Relaxed structures: Fm-3m HoTe(100) on Fm-3m NdSb(100)

1 cell of HoTe(100) on 1 of NdSb(100), with [01-1] along [011]; the film is strained by +4.9% and +4.9% in the plane and −1.3% along its normal. The learned potential PET-MAD placed the film on the substrate, for up to three pairs of terminations. DFT then relaxed up to 6 Å on each side of the interface, with the rest of the substrate held and the rest of the film rigid, and the same atoms of each slab alone.

The interface (4 Ho, 4 Nd, 4 Sb and 4 Te atoms), relaxed in r2SCAN+rVV10:
16
Lattice="4.5158 0 0 0 4.5158 0 0 0 35.84" pbc="T T F"
Sb 4.513 0.017 6.755
Nd 2.258 2.276 6.91
Nd 0 0.011 10.069
Sb 2.254 2.27 10.086
Sb 0.002 0.007 13.242
Nd 2.26 2.265 13.259
Nd 0.006 0.003 16.358
Sb 2.265 2.261 16.502
Ho 2.271 2.258 19.507
Te 0.012 4.515 19.558
Ho 0.019 0.002 22.57
Te 2.276 2.258 22.57
Te 0.021 4.506 25.478
Ho 2.276 2.248 25.699
Ho 0.003 4.486 28.367
Te 2.262 2.227 28.827

The strained slab of Fm-3m HoTe(100) alone (4 Ho and 4 Te atoms), relaxed in r2SCAN+rVV10:
8
Lattice="4.5158 0 0 0 4.5158 0 0 0 23.04" pbc="T T F"
Te 4.471 4.3 6.812
Ho 2.211 2.045 7.312
Ho 4.434 4.402 9.884
Te 2.175 2.146 10.183
Te 4.379 4.505 12.967
Ho 2.118 2.247 13.188
Ho 4.361 4.485 15.856
Te 2.104 2.226 16.315
